Relaxed structures: amorphous As24Ge21.5Se54.5

A learned potential made each cell by melting and quenching, and set its density. DFT then relaxed only the atoms.

A cell of the glass (As20Ge18Se45), relaxed in r2SCAN-D3:
83
Lattice="13.6034 0 0 0 13.6034 0 0 0 13.6034" pbc="T T T"
Se 10.545 1.605 0.351
As 0.403 11.062 0.354
Se 0.244 13.424 0.493
Se 6.093 12.166 0.565
Ge 5.189 0.763 0.653
As 12.2 4.631 0.701
Se 1.228 7.465 0.675
Se 11.055 7.538 0.818
Se 8.473 4.777 1.284
Ge 11.817 0.059 1.733
As 12.995 6.612 1.933
Se 7.932 8.364 1.89
Ge 9.753 2.948 2.137
As 5.966 7.012 2.098
As 10.625 11.538 2.137
Se 12.736 10.363 2.218
Se 4.353 8.826 2.252
As 9.544 6.619 2.464
As 2.669 7.182 2.655
Ge 4.511 1.393 3.023
Se 5.495 3.539 2.969
Se 11.752 3.909 3.004
Se 8.497 1.208 3.185
Se 2.245 1.622 3.791
Se 12.36 0.626 3.993
Se 1.23 8.33 4.239
Se 5.594 13.387 4.377
Ge 11.099 12.236 4.501
Se 8.066 10.95 4.605
Se 11.05 8.449 4.857
Ge 5.964 3.824 5.273
Se 2.23 11.548 5.279
As 8.035 5.186 5.429
As 8.99 1.405 5.492
Se 7.159 7.403 5.713
As 2.853 9.249 5.747
As 12.327 10.308 5.658
Ge 8.935 9.037 5.793
Ge 2.594 2.591 5.963
As 9.231 12.589 6.044
Ge 4.092 12.75 6.128
Se 3.9 4.571 6.269
Se 0.39 3.439 6.506
As 6.883 2.05 6.72
Se 5.83 11.512 7.211
Se 12.885 13.6 7.4
Se 3.405 0.97 7.522
As 8.365 3.934 7.543
Se 10.985 5.99 7.583
Se 1.433 8.621 7.609
As 11.615 9.913 8.045
Se 9.232 9.648 8.065
Se 5.109 8.155 8.236
Ge 13.445 2.07 8.384
Ge 11.665 12.239 8.97
Ge 3.109 9.051 9.224
Ge 7.117 4.97 9.409
Ge 5.358 11.636 9.545
Se 9.476 13.031 9.522
Ge 10.905 5.171 9.643
Se 3.025 11.375 9.745
Se 11.601 2.635 9.907
Se 5.517 3.224 9.887
Se 1.526 2.397 10.047
As 5.815 6.96 10.192
Se 6.135 0.058 10.463
As 3.627 5.854 10.611
Se 6.635 10.151 10.892
Se 13.002 12.469 10.917
Se 8.957 5.093 11.033
Se 12.769 5.826 11.056
Ge 13.458 3.57 11.277
Se 2.712 8.019 11.279
As 12.622 10.341 11.9
As 9.656 12.636 11.922
Ge 7.176 12.195 12.01
Se 10.195 10.302 12.088
Ge 5.077 3.182 12.237
Se 3.492 1.433 12.718
As 4.089 5.303 13.018
Se 6.052 6.644 13.304
Se 6.901 2.211 13.433
Se 0.491 3.286 13.525

A cell of the glass (As20Ge17Se44), relaxed in r2SCAN-D3:
81
Lattice="13.4942 0 0 0 13.4942 0 0 0 13.4942" pbc="T T T"
As 7.679 0.653 0.019
As 11.028 2.951 0.051
Se 13.201 9.107 0.207
Ge 0.234 11.318 0.355
Se 5.342 0.126 0.524
Se 2.314 2.603 0.484
Se 9.98 10.894 0.561
Se 6.493 8.751 0.657
Ge 8.198 5.735 0.925
Se 2.789 8.661 1.338
Se 11.368 0.906 1.37
As 11.568 6.28 1.599
Se 12.372 4.006 1.746
Se 8.369 3.389 2.007
Se 4.984 5.475 2.044
Ge 4.879 7.834 2.15
Se 0.754 11.775 2.774
Ge 0.876 8.17 2.914
Se 9.458 6.684 3.115
Ge 3.191 10.873 3.167
As 7.385 0.337 3.336
Ge 1.885 0.559 3.37
Se 1.554 5.787 3.425
Se 6.493 11.597 3.683
Ge 8.764 4.554 3.979
Se 5.611 1.782 4.104
Se 5.813 8.417 4.247
Se 10.454 12.422 4.161
Se 13.241 1.468 4.576
As 13.237 5.656 4.953
Se 2.252 9.31 4.952
Se 10.415 3.298 5.096
Se 2.784 12.755 5.292
As 8.738 0.042 5.425
Se 7.058 5.01 5.562
As 3.951 7.728 5.611
Se 2.76 3.569 5.721
Ge 12.098 13.08 5.704
Ge 4.648 0.584 5.912
As 7.46 11.468 5.878
Ge 0.393 3.473 5.989
Se 13.214 11.105 6.369
As 7.304 2.915 6.794
Se 0.655 6.886 6.873
Ge 10.507 4.353 7.251
As 10.417 6.919 7.27
Se 5.976 12.736 7.333
As 3.539 2.108 7.475
Se 4.756 9.03 7.467
Se 8.236 7.839 7.647
Se 11.34 0.32 7.819
As 12.678 3.472 8.186
Se 5.446 3.337 8.289
Ge 12.941 12.13 8.495
Se 8.872 3.313 8.628
Ge 13.235 5.792 8.819
As 7.074 6.251 9.04
As 4.665 7.205 9.009
Se 1.672 12.749 8.968
Se 11.229 6.885 9.517
Se 2.482 4.16 10.315
Se 12.001 10.966 10.319
As 1.559 6.403 10.41
Se 3.717 1.022 10.724
As 8.778 12.332 10.739
Se 4.497 8.63 10.913
Se 7.685 0.956 11.102
As 11.095 13.08 11.056
As 1.546 0.103 11.244
Se 7.879 6.938 11.184
Se 12.579 2.789 11.625
Ge 1.12 3.806 12.26
Se 5.888 3.676 12.441
Ge 5.857 7.328 12.36
Se 2.25 11.782 12.645
Se 0.748 6.118 12.681
Ge 4.306 1.915 12.849
As 8.016 11.694 13.032
Se 10.358 6.073 13.108
As 4.409 5.41 13.196
Ge 11.591 12.555 13.4

A cell of the glass (As18Ge17Se43), relaxed in r2SCAN-D3:
78
Lattice="13.3329 0 0 0 13.3329 0 0 0 13.3329" pbc="T T T"
Ge 3.917 6.876 0.084
Se 1.573 7.091 0.315
Se 8.454 4.385 0.484
Ge 10.234 12.49 0.682
Ge 8.148 1.979 0.766
Se 0.564 2.845 1.296
Se 2.93 2.626 1.491
As 1.85 9.116 1.608
Se 10.219 1.324 1.678
Se 4.991 7.629 2.03
Se 6.284 1.366 2.093
As 12.823 9.706 2.075
Se 2.748 12.304 2.09
Se 9.735 7.555 2.34
Se 9.78 10.932 2.381
Se 6.393 10.787 2.466
Ge 9.356 5.27 2.704
As 12.108 7.492 2.921
As 0.167 1.229 3.019
Se 11.481 4.317 3.129
As 2.661 1.036 3.299
Ge 2.899 7.716 3.339
As 7.162 12.827 3.473
As 4.253 11.06 3.576
Se 7.676 4.445 4.021
As 2.257 5.431 3.965
Ge 11.244 12.057 4.167
As 13.167 10.405 4.425
Ge 6.213 6.506 4.474
Se 4.401 4.723 4.802
Se 5.203 12.829 4.902
As 11.735 8.52 5.133
Se 9.487 1.532 5.202
Ge 11.263 3.218 5.185
Se 0.106 2.313 5.25
Se 3.189 8.536 5.546
As 1.968 6.522 6.191
Se 9.897 11.356 6.21
Se 13.009 7.136 6.62
Se 7.045 7.135 6.792
Se 6.453 3.21 6.928
As 10.631 0.109 6.985
Se 10.513 4.429 7.106
Ge 8.776 2.757 7.234
As 6.928 13.303 7.676
Ge 6.22 5.35 7.934
Se 3.327 0.378 8.108
Se 6.847 10.981 8.393
Se 0.548 2.627 8.715
Se 3.97 5.427 8.745
As 9.019 0.856 8.768
Se 10.291 7.454 9.238
Se 13.314 12.035 9.162
As 5.334 0.795 9.436
Ge 2.168 12.639 9.939
Ge 7.99 8.017 10.004
As 12.807 4.31 10.072
Se 7.333 5.309 10.1
As 2.457 2.71 10.171
Ge 5.517 11.776 10.221
Se 9.806 11.414 10.271
Se 3.401 10.691 10.463
Ge 5.092 5.766 10.799
Ge 12.054 11.381 11.099
Se 11.371 2.719 11.291
Se 1.402 4.462 11.485
Ge 10.825 7.84 11.482
Se 4.944 7.977 11.567
Se 2.144 0.825 11.724
Se 8.06 1.414 11.789
As 10.018 4.602 11.766
Se 12.738 9.211 11.768
Ge 8.622 12.407 12.117
Se 8.71 8.231 12.38
Se 6.511 11.365 12.356
Se 11.778 5.95 12.651
Se 4.519 4.626 12.782
Se 12.362 12.797 12.966

A cell of the glass (As20Ge18Se45), relaxed in r2SCAN-D3:
83
Lattice="13.6034 0 0 0 13.6034 0 0 0 13.6034" pbc="T T T"
Se 5.016 6.107 0.072
Ge 4.428 12.816 0.113
As 2.137 1.871 0.863
As 9.398 0.812 1.042
As 8.054 10.859 1.141
Se 4.492 1.299 1.241
Ge 10.257 3.134 1.288
Se 8.201 4.341 1.311
Se 3.084 11.275 1.271
As 1.852 4.168 1.888
Se 11.924 6.346 2.044
Se 11.146 13.05 1.99
Ge 3.989 5.375 2.08
As 6.296 7.727 2.43
Se 6.244 10.203 2.681
Ge 11.623 4.195 3.032
Se 3.948 7.495 3.153
Se 13.19 2.399 3.322
Se 5.352 3.967 3.504
As 3.577 12.229 3.485
As 1.899 2.834 3.916
As 1.188 12.849 3.86
Se 7.794 13.242 4.021
Se 1.212 6.49 4.126
Ge 10.146 12.615 4.114
Se 0.77 10.528 4.362
Se 7.667 7.219 4.514
Se 9.79 10.26 4.609
Ge 7.53 10.95 4.637
Se 3.115 10.303 4.888
As 9.076 2.733 5.09
Se 10.533 4.642 5.09
Ge 6.229 5.343 5.207
As 2.153 4.843 5.434
As 11.718 0.235 5.615
Se 1.932 0.219 5.981
Se 5.964 10.48 6.301
Se 5.743 2.275 6.582
Se 4.771 6.57 6.625
Se 0.363 3.884 6.727
As 7.563 3.893 6.695
Ge 6.651 8.11 6.804
As 10.133 1.535 7.03
Se 12.148 12.151 7.329
As 8.46 13.268 7.273
Se 11.746 7.133 7.546
Ge 0.882 12.806 7.813
As 9.67 6.091 8.049
As 6.545 0.873 8.302
Ge 13.304 5.524 8.255
Se 1.831 10.962 8.904
Se 1.231 1.154 9.109
Se 1.455 6.826 9.207
Se 8.098 2.509 9.36
Ge 6.778 7.978 9.384
Se 8.945 12.511 9.529
Ge 6.865 5.351 9.612
Se 12.347 3.919 9.697
As 10.085 4.565 9.806
Se 9.056 8.513 9.839
Ge 11.485 12.896 9.864
Se 11.807 10.469 10.316
Se 4.778 4.403 10.438
Se 5.855 9.844 10.611
Ge 0.445 10.872 10.865
Ge 7.967 0.716 11.226
Ge 1.921 0.46 11.269
Ge 0.54 7.292 11.339
As 8.1 10.163 11.378
Se 4.014 12.912 11.378
Se 8.032 5.87 11.707
Se 11.813 7.25 11.803
Se 1.612 9.258 12.102
Se 1.967 2.614 12.188
Se 0.243 12.77 12.296
Se 10.162 0.493 12.39
As 7.646 3.726 12.667
As 5.154 3.897 12.712
Se 11.625 3.489 12.985
Se 1.222 5.798 13.05
Se 6.783 12.386 13.342
Ge 12.474 5.646 13.456
Se 8.167 8.85 13.471

A cell of the glass (As20Ge17Se44), relaxed in r2SCAN-D3:
81
Lattice="13.4942 0 0 0 13.4942 0 0 0 13.4942" pbc="T T T"
Se 3.027 10.498 0.121
As 6.866 6.351 0.166
Ge 10.3 9.983 0.271
Se 4.247 0.583 0.43
Se 10.07 12.278 0.436
As 0.412 1.481 0.71
Se 4.77 7.392 0.746
As 11.436 2.009 1.029
Ge 5.283 9.781 1.009
Ge 7.56 11.508 1.183
Se 8.388 9.1 1.312
As 12.333 4.281 1.422
Ge 2.944 12.375 1.496
Se 7.656 1.569 1.606
Se 12.24 9.247 1.586
Ge 6.537 3.669 1.88
Se 0.681 12.957 1.994
Se 7.918 5.538 2.246
As 1.792 8.835 2.648
As 11.177 7.64 3.097
Se 11.247 1.429 3.377
Se 4.711 3.913 3.435
Se 1.573 6.534 3.4
As 4.053 9.529 3.386
Ge 8.888 1.303 3.614
Ge 11.913 10.862 3.656
Se 3.509 11.819 3.811
As 4.161 1.716 4.206
Se 8.659 12.597 4.527
As 13.119 7.315 4.666
Se 0.545 9.603 4.664
Se 10.445 9.169 4.771
Se 6.35 7.736 4.96
Se 0.603 2.908 5.134
Se 7.946 2.901 5.114
As 4.068 8.222 5.517
Ge 6.104 1.458 5.74
Se 10.882 4.795 6.039
As 6.788 12.564 6.009
As 2.881 2.861 6.08
Se 12.267 13.11 6.451
As 6.815 6.166 6.783
Ge 0.088 1.519 6.981
Se 4.273 9.984 7.149
Ge 10.029 2.664 7.183
Se 1.113 5.629 7.401
Se 2.32 1.113 7.641
Se 4.614 6.119 7.784
Se 5.452 2.334 7.856
Ge 12.335 4.947 7.852
Se 7.875 12.89 8.146
Se 10.695 10.2 8.191
As 7.617 8.055 8.279
Se 1.183 7.738 8.399
Ge 5.165 8.316 8.602
Ge 12.002 12.131 8.639
Se 12.429 2.696 8.771
Se 8.474 3.732 8.83
Ge 6.106 0.517 9.27
Se 11.563 6.409 9.539
Se 0.573 11.613 9.699
Se 4.244 12.725 9.995
Ge 9.499 5.37 10.133
As 9.63 10.704 10.311
Se 7.819 7.045 10.45
Ge 2.312 7.28 10.49
As 10.803 12.944 10.627
Se 4.226 8.677 10.727
Se 2.685 4.989 10.848
Se 6.884 1.26 11.364
Se 11.036 9.215 11.651
As 12.874 12.13 11.771
Se 0.425 0.804 11.909
Ge 5.385 13.011 12.076
Se 9.622 4.389 12.309
Se 6.664 11.047 12.318
Se 1.098 7.757 12.467
As 13.152 4.346 12.594
As 1.786 5.509 13.07
Se 5.757 4.22 13.221
As 11.303 5.794 13.272

A cell of the glass (As18Ge17Se43), relaxed in r2SCAN-D3:
78
Lattice="13.3329 0 0 0 13.3329 0 0 0 13.3329" pbc="T T T"
Se 2.427 5.475 0.045
Ge 5.318 11.527 0.558
As 3.89 3.656 0.8
Se 0.935 8.988 1.284
Se 8.78 9.806 1.373
Se 3.201 12.265 1.405
Se 5.261 8.274 1.453
Ge 3.471 6.7 1.818
Se 8.108 0.224 2.21
Ge 7.163 11.302 2.225
As 11.229 1.939 2.428
Ge 1.892 10.702 2.615
Se 10.495 6.964 2.696
Se 4.625 4.856 2.781
Se 2.045 1.811 3.132
As 10.333 13.041 3.148
As 1.593 7.603 3.167
As 8.221 7.091 3.43
Se 0.088 11.938 3.605
Se 9.701 3.263 3.709
Ge 13.161 2.178 4.014
Se 0.018 4.583 3.979
Ge 11.084 5.154 4.124
Se 2.878 9.323 4.277
Se 6.697 10.849 4.503
As 3.097 0.294 4.62
Ge 8.236 9.071 4.901
Se 10.492 9.772 5.234
Se 9.803 0.252 5.4
As 8.184 5.876 5.707
As 1.176 12.52 5.747
As 13.095 1.221 6.298
Se 10.521 5.84 6.304
Se 3.26 6.221 6.541
Ge 3.336 1.668 6.62
Se 5.265 3.019 6.713
Se 7.298 7.868 6.734
As 10.657 11.677 6.658
Se 1.354 2.863 7.055
Se 0.269 8.466 7.176
Se 4.214 9.59 7.71
Ge 2.469 8.017 7.929
Ge 4.428 4.805 8.06
Se 8.739 11.5 8.127
Se 2.79 0.074 8.423
As 13.058 7.055 9.119
Se 9.796 8.395 9.207
Ge 3.836 11.406 9.191
Se 6.214 5.718 9.291
Se 12.851 12.409 9.289
Se 11.815 2.93 9.458
Se 9.802 6.058 9.581
Ge 9.13 13.171 9.832
Se 7.695 1.703 9.922
Se 3.149 4.014 9.871
Se 1.904 7.476 10.145
Se 5.98 11.696 10.059
Ge 11.401 0.713 10.173
As 11.884 8.92 10.292
Ge 5.425 0.771 10.505
As 4.62 5.506 11.142
Se 2.481 10.83 11.092
Ge 0.889 12.548 11.221
As 12.457 4.052 11.474
Se 1.767 1.405 11.599
Ge 9.835 6.273 11.945
Se 8.909 12.082 11.936
Se 5.726 3.857 12.547
Se 11.473 7.94 12.452
As 7.897 9.15 12.494
As 5.384 9.378 12.638
As 11.539 0.699 12.672
Se 10.467 4.173 12.844
Ge 8.201 0.944 12.906
Se 7.703 6.775 12.879
As 0.057 2.305 13.004
Se 12.767 12.04 13.028
Se 5.674 0.482 13.132
